Relaxed structures from a DFT study of these cases:
- tetrakis(dimethylamido)zirconium adsorbed on a full inhibitor layer of acetic acid (bound by AcOH + OH* → C2H3O2* + H2O; 4.5 per nm²) on hydroxylated monoclinic ZrO2(-111), with 4.5 bridging OH per nm²
- the reaction [C2H3O2]* + Zr(NMe2)4 → NMe2* + [C2H3O2]Zr(NMe2)3* (Zr(NMe2)4 = tetrakis(dimethylamido)zirconium) at a full inhibitor layer of acetic acid (bound by AcOH + OH* → C2H3O2* + H2O; 4.5 per nm²) on hydroxylated monoclinic ZrO2(-111), with 4.5 bridging OH per nm²
- the reaction Zr(NMe2)4 → Zr(NMe2)3* + NMe2* (Zr(NMe2)4 = tetrakis(dimethylamido)zirconium) at a full inhibitor layer of acetic acid (bound by AcOH + OH* → C2H3O2* + H2O; 4.5 per nm²) on hydroxylated monoclinic ZrO2(-111), with 4.5 bridging OH per nm²
- tetrakis(dimethylamido)zirconium adsorbed on a full inhibitor layer of acetic acid (bound by AcOH + OH* → C2H3O2* + H2O; 4.5 per nm²), less one molecule per cell, on hydroxylated monoclinic ZrO2(-111), with 4.5 bridging OH per nm²
- the reaction O-H* + Zr(NMe2)4 → O-Zr(NMe2)3* + HNMe2 (Zr(NMe2)4 = tetrakis(dimethylamido)zirconium) at a full inhibitor layer of acetic acid (bound by AcOH + OH* → C2H3O2* + H2O; 4.5 per nm²), less one molecule per cell, on hydroxylated monoclinic ZrO2(-111), with 4.5 bridging OH per nm²
- the reaction Zr(NMe2)4 → Zr(NMe2)3* + NMe2* (Zr(NMe2)4 = tetrakis(dimethylamido)zirconium) at a full inhibitor layer of acetic acid (bound by AcOH + OH* → C2H3O2* + H2O; 4.5 per nm²), less one molecule per cell, on hydroxylated monoclinic ZrO2(-111), with 4.5 bridging OH per nm²
- the reaction [C2H3O2]* + Zr(NMe2)4 → NMe2* + [C2H3O2]Zr(NMe2)3* (Zr(NMe2)4 = tetrakis(dimethylamido)zirconium) at a full inhibitor layer of acetic acid (bound by AcOH + OH* → C2H3O2* + H2O; 4.5 per nm²), less one molecule per cell, on hydroxylated monoclinic ZrO2(-111), with 4.5 bridging OH per nm²

They can include metastable forms and reference structures, such as a clean host or a free molecule. Learned potentials proposed many of the starting structures, and made any amorphous part.

A slab (C10H22O83Zr36), relaxed in r2SCAN+rVV10 with the first 45 atoms held:
151
Lattice="11.9703 0 0 -4.9808 11.1149 0 0 0 27.5" pbc="T T F"
H 0.136 2.003 6.001
H 6.455 5.707 6.001
H 0.808 9.414 6
H 7.439 2.711 6.131
H 1.79 6.416 6.131
H -3.862 10.115 6.135
O -0.314 2.757 6.399
O 6.005 6.461 6.4
O 0.357 10.167 6.4
O 7.946 3.331 6.665
O 2.297 7.037 6.664
O -3.355 10.739 6.665
O 10.665 0.424 7.316
O 5.014 4.129 7.315
O -0.636 7.834 7.316
O 4.149 0.677 7.63
O 8.146 0.699 7.563
Zr 9.684 2.355 7.648
O -1.501 4.382 7.631
O 2.496 4.404 7.561
Zr 4.033 6.059 7.648
O -3.155 8.109 7.562
O 4.819 8.087 7.63
Zr -1.617 9.764 7.647
Zr 3.741 2.632 8.046
Zr -1.91 6.337 8.046
Zr 4.411 10.042 8.046
Zr 6.226 0.108 8.101
Zr 0.575 3.813 8.1
Zr 6.894 7.518 8.101
O 1.751 2.014 8.175
O 8.07 5.719 8.178
O 2.42 9.424 8.178
Zr 0.501 0.4 8.405
Zr 6.821 4.106 8.405
Zr 1.17 7.811 8.405
O 5.89 2.14 8.743
O 0.24 5.845 8.743
O 6.559 9.55 8.743
O -0.659 2.231 9.026
O 5.661 5.936 9.027
O 0.01 9.641 9.027
O 8.57 3.07 9.241
O 2.919 6.775 9.241
O -2.731 10.48 9.241
O 3.801 3 9.987
O -1.845 6.724 9.98
O 4.459 10.426 9.987
O 6.685 0.187 10.328
O 1.028 3.897 10.312
O 7.339 7.599 10.309
O 0.242 0.322 10.537
O 6.566 4.014 10.544
O 0.916 7.725 10.546
Zr 5.559 2.03 10.853
Zr -0.088 5.742 10.858
Zr 6.201 9.455 10.872
O -1.404 4.176 11.042
O 4.256 0.461 11.058
O 4.911 7.871 11.06
Zr -0.278 2.335 11.158
Zr 6.053 6.04 11.157
Zr 0.407 9.742 11.168
Zr -2.678 10.947 11.243
Zr 8.621 3.555 11.256
Zr 2.967 7.233 11.275
O 9.74 1.746 11.417
O 4.092 5.43 11.397
O -1.547 9.142 11.418
Zr 8.451 0.152 11.607
Zr 2.779 3.881 11.572
Zr -2.879 7.573 11.555
O 1.809 1.859 11.851
O 8.126 5.575 11.861
O 2.477 9.255 11.895
O 7.307 1.995 12.115
O 1.641 5.691 12.113
O -3.993 9.41 12.062
O 4.551 2.92 12.447
O -1.117 6.631 12.436
O 5.203 10.351 12.449
O -0.195 2.817 13.179
O 6.108 6.458 13.167
O 0.474 10.192 13.204
O -2.337 11.038 13.446
O 8.946 3.67 13.465
O 3.299 7.3 13.471
O 8.075 0.033 13.712
O 2.455 3.756 13.653
O -3.191 7.491 13.653
Zr 1.536 1.757 13.943
Zr 7.825 5.482 14.016
Zr 2.239 9.111 14.012
O 0.247 0.21 14.178
Zr 7.713 2.053 14.299
O 6.561 3.873 14.318
O 0.879 7.593 14.263
Zr -3.633 9.469 14.294
Zr 4.555 3.299 14.398
Zr 2.058 5.719 14.429
Zr -1.114 7.045 14.378
O 6.417 8.851 14.5
Zr 5.232 10.731 14.483
O 5.77 1.468 14.718
Zr -1.314 3.644 14.72
O 0.069 5.224 14.693
Zr -0.636 11.008 14.705
O 9.757 1.627 14.795
Zr 5.046 7.302 14.755
O 4.136 5.262 14.894
O -1.59 9.055 14.984
O 3.276 1.734 15.106
O -2.361 5.5 15.088
O 3.978 9.15 15.096
O 0.589 2.695 15.731
O 6.823 6.383 15.672
O 1.197 9.966 15.775
O 2.443 6.94 16.254
O 7.959 2.677 16.426
O 1.997 4.308 16.393
O -3.863 9.957 16.409
H 6.683 5.928 16.506
C 1.357 3.276 16.615
O 5.986 10.685 16.597
O 10.052 3.36 16.831
O 4.549 7.112 16.939
C 0.782 10.358 16.921
O -0.323 10.944 16.98
C 7.093 10.335 17.077
C 8.959 2.845 17.186
C 3.327 6.92 17.165
H 2.029 1.661 17.772
H 2.638 9.85 17.838
C 1.446 2.574 17.932
C 1.619 10.105 18.128
H 0.446 2.283 18.254
H 9.155 1.315 18.606
C 8.843 2.365 18.605
C 2.896 6.639 18.574
C 7.239 10.317 18.574
H 1.94 3.191 18.679
H 1.825 6.785 18.692
H 1.183 9.272 18.683
H 3.122 5.589 18.772
H 1.602 10.98 18.776
H 6.938 9.324 18.92
H -3.693 10.473 18.863
H 7.813 2.416 18.95
H 6.584 11.051 19.039
H 9.507 2.922 19.262
H 3.462 7.246 19.28

A slab (C18H46N4O83Zr37), relaxed in r2SCAN+rVV10 with the first 45 atoms held:
188
Lattice="11.9703 0 0 -4.9808 11.1149 0 0 0 30" pbc="T T F"
H 0.136 2.003 6.001
H 6.455 5.707 6.001
H 0.808 9.414 6
H 7.439 2.711 6.131
H 1.79 6.416 6.131
H -3.862 10.115 6.135
O -0.314 2.757 6.399
O 6.005 6.461 6.4
O 0.357 10.167 6.4
O 7.946 3.331 6.665
O 2.297 7.037 6.664
O -3.355 10.739 6.665
O 10.665 0.424 7.316
O 5.014 4.129 7.315
O -0.636 7.834 7.316
O 4.149 0.677 7.63
O 8.146 0.699 7.563
Zr 9.684 2.355 7.648
O -1.501 4.382 7.631
O 2.496 4.404 7.561
Zr 4.033 6.059 7.648
O -3.155 8.109 7.562
O 4.819 8.087 7.63
Zr -1.617 9.764 7.648
Zr 3.741 2.632 8.046
Zr -1.91 6.337 8.046
Zr 4.411 10.042 8.046
Zr 6.226 0.108 8.101
Zr 0.575 3.813 8.1
Zr 6.894 7.518 8.101
O 1.751 2.014 8.175
O 8.07 5.719 8.178
O 2.42 9.424 8.178
Zr 0.501 0.4 8.405
Zr 6.821 4.106 8.405
Zr 1.17 7.811 8.405
O 5.89 2.14 8.743
O 0.24 5.845 8.743
O 6.559 9.55 8.743
O -0.659 2.231 9.026
O 5.661 5.936 9.027
O 0.01 9.641 9.027
O 8.57 3.07 9.241
O 2.919 6.775 9.241
O -2.731 10.48 9.241
O 3.802 3.01 9.981
O -1.862 6.736 10.001
O 4.469 10.417 9.98
O 6.678 0.179 10.313
O 1.023 3.897 10.319
O 7.36 7.607 10.331
O 0.244 0.31 10.544
O 6.577 4.033 10.549
O 0.911 7.723 10.545
Zr 5.549 2.028 10.841
Zr -0.127 5.767 10.903
Zr 6.235 9.438 10.873
O -1.41 4.166 11.037
O 4.909 7.875 11.046
O 4.254 0.461 11.066
Zr -0.274 2.334 11.14
Zr 6.07 6.064 11.149
Zr 8.623 3.558 11.249
Zr 0.398 9.74 11.156
Zr 2.968 7.224 11.257
Zr -2.687 10.931 11.257
O 9.738 1.739 11.403
O 4.104 5.432 11.4
O -1.55 9.145 11.385
Zr 8.455 0.146 11.568
Zr 2.773 3.891 11.554
Zr -2.818 7.576 11.663
O 1.81 1.858 11.85
O 8.141 5.602 11.898
O 2.459 9.253 11.87
O 7.291 1.978 12.078
O 1.641 5.694 12.122
O -3.993 9.399 12.13
O 4.539 2.912 12.435
O 5.206 10.332 12.432
O -1.12 6.604 12.502
O -0.191 2.802 13.166
O 6.151 6.542 13.16
O 0.383 10.101 13.224
O 8.916 3.621 13.413
O 3.276 7.283 13.448
O -2.329 11.03 13.437
O 2.453 3.762 13.637
O 8.036 0.013 13.666
Zr 1.547 1.778 13.938
O -3.005 7.639 13.86
Zr 7.805 5.453 14.002
Zr 2.216 9.08 13.961
Zr 7.685 2.03 14.241
O 6.553 3.876 14.243
O 0.234 0.253 14.252
Zr 4.548 3.313 14.375
Zr 2.076 5.708 14.426
O 0.866 7.569 14.388
Zr -3.668 9.582 14.448
Zr 5.182 10.721 14.442
O 6.421 8.888 14.604
O 5.752 1.503 14.731
O 9.711 1.611 14.718
Zr -1.355 3.552 14.682
O 0.061 5.173 14.721
Zr -1.095 6.919 14.662
Zr 5.042 7.31 14.743
Zr -0.636 11.066 14.73
O 4.171 5.265 14.844
O -2.398 5.35 15.037
O 3.954 9.139 15.041
O 3.272 1.761 15.096
O 6.83 6.342 15.635
O -1.881 9.664 15.625
O 0.573 2.703 15.745
O 1.259 10.03 15.654
O 2.704 6.911 16.217
O 2.018 4.307 16.335
O 7.834 2.599 16.378
H 6.682 5.977 16.51
O 5.689 10.804 16.544
C 1.182 3.441 16.632
O -4.144 10.189 16.747
O 9.943 3.22 16.772
H 0.697 7.913 16.826
O 4.765 7.147 16.949
C 1.104 10.362 16.877
N -1.324 7.3 16.953
H 0.493 6.194 17.117
C 8.802 2.852 17.155
H 8.953 6.063 17.235
C 3.559 6.843 17.152
C 6.721 10.613 17.23
O -0.001 10.864 17.179
H 3.601 1.794 17.319
H 3.148 9.947 17.308
C 0.084 7.186 17.351
H 7.499 7.869 17.358
H -1.483 5.269 17.547
C -2.025 6.214 17.652
C 2.216 10.141 17.838
C 0.797 3.187 18.047
Zr -2.024 9.599 18.003
H -0.289 3.25 18.117
H 1.089 2.162 18.292
C 3.571 1.668 18.399
H 0.225 7.343 18.42
C 7.417 7.857 18.443
H 3.292 5.279 18.507
C 3.173 6.367 18.514
H 1.948 9.277 18.452
H 2.302 10.997 18.506
C 8.575 2.716 18.633
H 1.273 3.892 18.723
H -2.137 6.417 18.721
H 2.132 6.583 18.739
H 6.439 8.288 18.704
C 6.555 10.942 18.685
N 2.833 0.478 18.792
H 11.385 0.905 18.765
H 4.613 1.653 18.763
H 3.12 2.57 18.829
H 7.381 6.802 18.762
H 7.515 2.63 18.859
H 9.09 1.817 18.982
H 5.638 10.464 19.031
N -3.462 8.556 19.087
H 9.012 3.568 19.155
H 3.839 6.785 19.267
H -4.574 10.64 19.291
N -0.69 9.212 19.639
H 5.132 0.03 19.722
H -1.211 7.212 20.093
C 2.407 0.666 20.171
H 1.61 1.423 20.258
C 0.108 10.225 20.299
H 0.474 7.626 20.447
C -0.562 8.012 20.44
C -3.617 8.412 20.517
H 1.143 9.879 20.467
H -2.95 10.859 20.611
H 3.234 1.017 20.804
H 8.348 7.351 20.816
H 7.39 8.834 20.853
H -2.819 8.91 21.059
H -0.287 10.462 21.301
H -0.809 8.208 21.497

A slab (C18H46N4O83Zr37), relaxed in r2SCAN+rVV10 with the first 45 atoms held:
188
Lattice="11.9703 0 0 -4.9808 11.1149 0 0 0 30" pbc="T T F"
H 0.136 2.003 6.001
H 6.455 5.707 6.001
H 0.808 9.414 6
H 7.439 2.711 6.131
H 1.79 6.416 6.131
H -3.862 10.115 6.135
O -0.314 2.757 6.399
O 6.005 6.461 6.4
O 0.357 10.167 6.4
O 7.946 3.331 6.665
O 2.297 7.037 6.664
O -3.355 10.739 6.665
O 10.665 0.424 7.316
O 5.014 4.129 7.315
O -0.636 7.834 7.316
O 4.149 0.677 7.63
O 8.146 0.699 7.563
Zr 9.684 2.355 7.648
O -1.501 4.382 7.631
O 2.496 4.404 7.561
Zr 4.033 6.059 7.648
O -3.155 8.109 7.562
O 4.819 8.087 7.63
Zr -1.617 9.764 7.648
Zr 3.741 2.632 8.046
Zr -1.91 6.337 8.046
Zr 4.411 10.042 8.046
Zr 6.226 0.108 8.101
Zr 0.575 3.813 8.1
Zr 6.894 7.518 8.101
O 1.751 2.014 8.175
O 8.07 5.719 8.178
O 2.42 9.424 8.178
Zr 0.501 0.4 8.405
Zr 6.821 4.106 8.405
Zr 1.17 7.811 8.405
O 5.89 2.14 8.743
O 0.24 5.845 8.743
O 6.559 9.55 8.743
O -0.659 2.231 9.026
O 5.661 5.936 9.027
O 0.01 9.641 9.027
O 8.57 3.07 9.241
O 2.919 6.775 9.241
O -2.731 10.48 9.241
O 3.798 3.002 9.978
O -1.861 6.733 9.999
O 4.465 10.411 9.984
O 6.677 0.175 10.316
O 1.023 3.892 10.319
O 7.358 7.607 10.328
O 0.246 0.31 10.543
O 6.576 4.031 10.545
O 0.911 7.727 10.546
Zr 5.55 2.027 10.839
Zr -0.123 5.764 10.898
Zr 6.233 9.439 10.875
O -1.401 4.162 11.046
O 4.256 0.459 11.082
Zr -0.273 2.328 11.145
Zr 6.065 6.06 11.144
O 4.907 7.882 11.051
Zr 8.626 3.556 11.243
Zr 0.399 9.741 11.17
Zr 2.964 7.237 11.262
Zr -2.685 10.929 11.262
O 9.739 1.736 11.396
O 4.096 5.44 11.394
O -1.55 9.14 11.389
Zr 2.774 3.893 11.549
Zr 8.454 0.141 11.575
Zr -2.826 7.573 11.651
O 1.808 1.848 11.864
O 8.144 5.597 11.884
O 2.449 9.258 11.891
O 7.299 1.978 12.067
O 1.639 5.699 12.118
O -3.991 9.398 12.128
O 4.542 2.936 12.413
O 5.224 10.36 12.436
O -1.124 6.599 12.494
O 6.148 6.529 13.143
O -0.198 2.758 13.188
O 0.372 10.089 13.249
O 8.926 3.61 13.403
O 3.265 7.297 13.448
O -2.342 11.016 13.457
O 2.448 3.762 13.626
O 8.036 0.011 13.673
O -3.023 7.604 13.847
Zr 1.552 1.771 13.955
Zr 7.809 5.453 13.987
Zr 2.19 9.09 14
Zr 7.686 2.037 14.222
O 6.554 3.888 14.231
O 0.263 0.241 14.377
Zr 4.551 3.316 14.354
Zr 2.08 5.71 14.411
O 0.848 7.559 14.381
O 6.407 8.87 14.533
Zr -3.658 9.551 14.45
Zr 5.189 10.706 14.452
O 5.759 1.498 14.623
Zr -1.097 6.894 14.63
O 9.707 1.592 14.741
Zr -1.362 3.528 14.694
O 0.06 5.151 14.697
Zr 5.036 7.312 14.721
O 4.171 5.277 14.822
Zr -0.639 11.061 14.765
O 9.571 5.325 15.032
O 3.95 9.146 15.049
O 3.294 1.778 15.066
O 6.831 6.341 15.636
O -1.884 9.613 15.636
O 1.197 9.986 15.734
O 0.582 2.732 15.812
O 2.665 6.945 16.192
O 7.825 2.691 16.344
O 2.059 4.329 16.316
H 6.586 5.826 16.41
C 1.152 3.546 16.646
O 5.7 10.718 16.576
H 2.406 0.599 16.83
O 9.957 3.186 16.787
O -4.234 9.827 16.804
C 1.205 10.722 16.803
H 0.55 6.275 16.932
O 4.734 7.139 16.917
N -1.376 7.196 16.934
O 5.174 0.285 17.028
H 0.578 8.028 17.027
H 8.231 0.064 17.102
C 8.781 2.915 17.145
C 3.517 6.901 17.131
H 8.89 5.993 17.291
C 6.688 10.404 17.275
H -1.561 5.143 17.447
C 0.032 7.142 17.352
C -2.051 6.096 17.634
H 7.201 7.401 17.642
C 2.429 10.712 17.652
C 2.476 0.964 17.849
H 2.741 9.683 17.836
H 3.229 1.767 17.855
H 1.503 1.401 18.095
C 0.67 3.586 18.068
Zr -2.316 9.063 18.072
H 0.221 4.566 18.239
H -0.065 2.816 18.276
H 0.112 7.07 18.439
H 2.761 5.513 18.508
C 3.085 6.555 18.519
H 7.239 0.127 18.584
C 8.498 2.883 18.62
H 1.527 3.502 18.735
H -2.056 6.257 18.719
C 7.145 7.43 18.729
C 6.577 10.754 18.73
H 11.026 0.588 18.802
H 7.439 2.733 18.814
H 2.225 7.154 18.815
N -2.188 11.019 18.762
H 6.148 7.824 18.976
H 9.074 2.074 19.075
H 8.842 3.815 19.071
H 7.173 6.388 19.1
H 3.904 6.685 19.222
H 5.958 9.994 19.213
H 0.219 10.33 19.205
H -4.428 10.786 19.225
N 8.197 8.237 19.289
H 1.139 8.853 19.583
N -0.974 8.671 19.66
C 0.237 9.44 19.832
C 3.002 0.446 20.081
H 3.845 1.158 20.097
H 2.116 1.004 20.43
H -0.123 6.934 20.54
H -1.892 7.017 20.581
C -0.987 7.617 20.648
C 7.976 8.455 20.698
H -1.774 10.77 20.8
H 7.009 8.949 20.885
H 0.369 9.768 20.878
H -3.209 9.078 21.124
H 7.951 7.507 21.259
H -0.922 8.025 21.671

A slab (C10H22O83Zr36), relaxed in r2SCAN+rVV10 with the first 45 atoms held:
151
Lattice="11.9703 0 0 -4.9808 11.1149 0 0 0 27.5" pbc="T T F"
H 0.136 2.003 6.001
H 6.455 5.707 6.001
H 0.808 9.414 6
H 7.439 2.711 6.131
H 1.79 6.416 6.131
H -3.862 10.115 6.135
O -0.314 2.757 6.399
O 6.005 6.461 6.4
O 0.357 10.167 6.4
O 7.946 3.331 6.665
O 2.297 7.037 6.664
O -3.355 10.739 6.665
O 10.665 0.424 7.316
O 5.014 4.129 7.315
O -0.636 7.834 7.316
O 4.149 0.677 7.63
O 8.146 0.699 7.563
Zr 9.684 2.355 7.648
O -1.501 4.382 7.631
O 2.496 4.404 7.561
Zr 4.033 6.059 7.648
O -3.155 8.109 7.562
O 4.819 8.087 7.63
Zr -1.617 9.764 7.647
Zr 3.741 2.632 8.046
Zr -1.91 6.337 8.046
Zr 4.411 10.042 8.046
Zr 6.226 0.108 8.101
Zr 0.575 3.813 8.1
Zr 6.894 7.518 8.101
O 1.751 2.014 8.175
O 8.07 5.719 8.178
O 2.42 9.424 8.178
Zr 0.501 0.4 8.405
Zr 6.821 4.106 8.405
Zr 1.17 7.811 8.405
O 5.89 2.14 8.743
O 0.24 5.845 8.743
O 6.559 9.55 8.743
O -0.659 2.231 9.026
O 5.661 5.936 9.027
O 0.01 9.641 9.027
O 8.57 3.07 9.241
O 2.919 6.775 9.241
O -2.731 10.48 9.241
O 3.801 3 9.988
O -1.846 6.723 9.98
O 4.459 10.426 9.987
O 6.685 0.187 10.328
O 1.028 3.896 10.312
O 7.34 7.599 10.309
O 0.242 0.322 10.537
O 6.566 4.014 10.544
O 0.916 7.724 10.546
Zr 5.559 2.03 10.853
Zr -0.088 5.742 10.858
Zr 6.201 9.455 10.872
O -1.404 4.176 11.043
O 4.256 0.46 11.059
O 4.912 7.871 11.061
Zr -0.278 2.335 11.157
Zr 6.054 6.04 11.157
Zr 0.408 9.741 11.167
Zr -2.678 10.947 11.243
Zr 8.621 3.555 11.255
Zr 2.967 7.232 11.275
O 9.74 1.746 11.417
O 4.092 5.429 11.396
O -1.547 9.141 11.417
Zr 8.451 0.152 11.607
Zr 2.779 3.881 11.572
Zr -2.878 7.572 11.555
O 1.81 1.859 11.851
O 8.126 5.575 11.861
O 2.478 9.254 11.894
O 7.307 1.995 12.115
O 1.64 5.69 12.113
O -3.993 9.41 12.063
O 4.552 2.92 12.448
O -1.116 6.631 12.437
O 5.204 10.352 12.448
O -0.195 2.816 13.18
O 6.107 6.455 13.168
O 0.474 10.19 13.203
O -2.336 11.037 13.446
O 8.945 3.67 13.465
O 3.298 7.298 13.472
O 8.075 0.032 13.712
O 2.455 3.756 13.654
O -3.19 7.492 13.654
Zr 1.537 1.755 13.943
Zr 7.823 5.482 14.018
Zr 2.239 9.109 14.012
O 0.248 0.208 14.182
Zr 7.714 2.053 14.3
O 6.561 3.873 14.322
O 0.88 7.591 14.268
Zr -3.633 9.469 14.296
Zr 4.553 3.298 14.399
Zr 2.057 5.717 14.432
Zr -1.115 7.044 14.38
O 6.415 8.85 14.496
Zr 5.23 10.731 14.48
O 5.77 1.466 14.717
Zr -1.315 3.642 14.72
O 0.068 5.222 14.693
Zr -0.634 11.008 14.705
O 9.757 1.626 14.795
Zr 5.046 7.303 14.756
O 4.135 5.26 14.897
O -1.591 9.056 14.987
O 3.275 1.733 15.108
O -2.362 5.5 15.09
O 3.977 9.15 15.096
O 0.588 2.693 15.731
O 6.825 6.389 15.674
O 1.2 9.964 15.772
O 2.445 6.933 16.26
O 7.964 2.676 16.421
O 1.996 4.303 16.395
O -3.874 9.941 16.417
H 6.679 5.93 16.505
C 1.354 3.272 16.616
O 5.977 10.679 16.595
O 10.054 3.361 16.834
O 4.552 7.107 16.941
C 0.783 10.348 16.921
O -0.315 10.945 16.982
C 7.072 10.299 17.08
C 8.96 2.847 17.186
C 3.333 6.895 17.166
H 2.02 1.653 17.773
C 1.44 2.567 17.932
H 2.67 10.027 17.85
C 1.615 10.055 18.122
H 0.438 2.279 18.25
H 1.335 9.063 18.488
H 9.181 1.332 18.62
C 8.836 2.37 18.605
C 2.917 6.574 18.572
C 7.181 10.214 18.579
H 1.931 3.183 18.681
H 1.835 6.548 18.665
H 3.316 5.586 18.814
H 7.799 2.391 18.934
H 6.823 9.224 18.874
H -3.755 10.314 18.901
H 1.421 10.781 18.908
H 6.544 10.958 19.055
H 9.472 2.951 19.269
H 3.357 7.287 19.27

A slab (C10H22O83Zr36), relaxed in r2SCAN+rVV10 with the first 45 atoms held:
151
Lattice="11.9703 0 0 -4.9808 11.1149 0 0 0 27.5" pbc="T T F"
H 0.136 2.003 6.001
H 6.455 5.707 6.001
H 0.808 9.414 6
H 7.439 2.711 6.131
H 1.79 6.416 6.131
H -3.862 10.115 6.135
O -0.314 2.757 6.399
O 6.005 6.461 6.4
O 0.357 10.167 6.4
O 7.946 3.331 6.665
O 2.297 7.037 6.664
O -3.355 10.739 6.665
O 10.665 0.424 7.316
O 5.014 4.129 7.315
O -0.636 7.834 7.316
O 4.149 0.677 7.63
O 8.146 0.699 7.563
Zr 9.684 2.355 7.648
O -1.501 4.382 7.631
O 2.496 4.404 7.561
Zr 4.033 6.059 7.648
O -3.155 8.109 7.562
O 4.819 8.087 7.63
Zr -1.617 9.764 7.647
Zr 3.741 2.632 8.046
Zr -1.91 6.337 8.046
Zr 4.411 10.042 8.046
Zr 6.226 0.108 8.101
Zr 0.575 3.813 8.1
Zr 6.894 7.518 8.101
O 1.751 2.014 8.175
O 8.07 5.719 8.178
O 2.42 9.424 8.178
Zr 0.501 0.4 8.405
Zr 6.821 4.106 8.405
Zr 1.17 7.811 8.405
O 5.89 2.14 8.743
O 0.24 5.845 8.743
O 6.559 9.55 8.743
O -0.659 2.231 9.026
O 5.661 5.936 9.027
O 0.01 9.641 9.027
O 8.57 3.07 9.241
O 2.919 6.775 9.241
O -2.731 10.48 9.241
O 3.801 3 9.987
O -1.845 6.724 9.98
O 4.459 10.426 9.987
O 6.685 0.186 10.328
O 1.028 3.896 10.312
O 7.34 7.599 10.31
O 0.242 0.322 10.537
O 6.566 4.014 10.544
O 0.917 7.725 10.546
Zr 5.56 2.03 10.853
Zr -0.088 5.741 10.858
Zr 6.202 9.455 10.872
O -1.404 4.176 11.041
O 4.256 0.46 11.058
O 4.912 7.871 11.059
Zr -0.277 2.335 11.157
Zr 6.054 6.04 11.158
Zr 0.408 9.74 11.168
Zr -2.677 10.948 11.244
Zr 8.622 3.555 11.256
Zr 2.968 7.234 11.276
O 9.741 1.746 11.418
O 4.093 5.429 11.398
O -1.546 9.141 11.419
Zr 8.451 0.152 11.606
Zr 2.78 3.881 11.571
Zr -2.879 7.572 11.554
O 1.809 1.859 11.851
O 8.126 5.575 11.861
O 2.478 9.254 11.895
O 7.307 1.994 12.114
O 1.641 5.69 12.113
O -3.992 9.41 12.062
O 4.552 2.919 12.448
O -1.118 6.629 12.435
O 5.203 10.35 12.447
O -0.193 2.818 13.179
O 6.108 6.456 13.168
O 0.476 10.192 13.204
O -2.336 11.039 13.445
O 8.945 3.671 13.467
O 3.3 7.3 13.47
O 8.076 0.032 13.712
O 2.456 3.756 13.654
O -3.19 7.491 13.653
Zr 1.537 1.756 13.943
Zr 7.826 5.482 14.017
Zr 2.24 9.111 14.013
O 0.248 0.209 14.177
Zr 7.714 2.052 14.301
O 6.563 3.871 14.324
O 0.879 7.595 14.258
Zr -3.633 9.469 14.293
Zr 4.555 3.299 14.399
Zr 2.058 5.718 14.428
Zr -1.114 7.046 14.377
O 6.417 8.85 14.499
Zr 5.231 10.732 14.481
O 5.77 1.466 14.719
Zr -1.312 3.645 14.719
O 0.07 5.225 14.693
Zr -0.636 11.008 14.705
O 9.758 1.627 14.792
Zr 5.046 7.302 14.756
O 4.135 5.26 14.895
O -1.591 9.055 14.983
O 3.276 1.734 15.107
O -2.36 5.501 15.088
O 3.979 9.149 15.096
O 0.589 2.694 15.732
O 6.823 6.383 15.673
O 1.205 9.966 15.778
O 2.443 6.944 16.247
O 7.959 2.658 16.434
O 1.996 4.305 16.398
O -3.867 9.951 16.412
H 6.691 5.926 16.506
C 1.361 3.269 16.616
O 5.983 10.686 16.596
O 10.048 3.36 16.827
O 4.546 7.115 16.944
C 0.79 10.369 16.921
O -0.322 10.942 16.978
C 7.083 10.319 17.079
C 8.962 2.838 17.189
C 3.322 6.933 17.165
H 2.036 1.637 17.749
H 2.625 9.789 17.843
C 1.462 2.552 17.924
C 1.642 10.16 18.128
H 0.464 2.264 18.254
H 9.161 1.308 18.608
C 8.857 2.36 18.609
C 2.871 6.671 18.571
C 7.209 10.262 18.577
H 1.967 3.158 18.672
H 2.966 5.595 18.736
H 1.825 6.937 18.697
H 1.727 11.101 18.67
H 1.149 9.444 18.789
H 6.858 9.276 18.892
H -3.724 10.369 18.886
H 7.831 2.42 18.967
H 6.576 11.012 19.048
H 9.532 2.913 19.259
H 3.505 7.188 19.289
